Relaxed crystal structures

Tm2C2Te (C2/c), relaxed in r2SCAN+rVV10:
{"group": "C2/c", "cell": {"a": 13.833, "b": 4.05, "c": 6.876, "beta": 101.93}, "sites": [["Tm", "8f", 0.1537, 0.1763, 0.1399], ["C", "8f", 0.2294, 0.3759, 0.5374], ["Te", "4e", 0, 0.7056, 0.25]]}

Tm2C2Te (C2/m), relaxed in r2SCAN+rVV10:
{"group": "C2/m", "cell": {"a": 7.185, "b": 3.789, "c": 8.034, "beta": 121.84}, "sites": [["Tm", "4i", 0.4809, 0, 0.1947], ["C", "4i", 0.1088, 0, 0.0471], ["Te", "2c", 0, 0, 0.5]]}
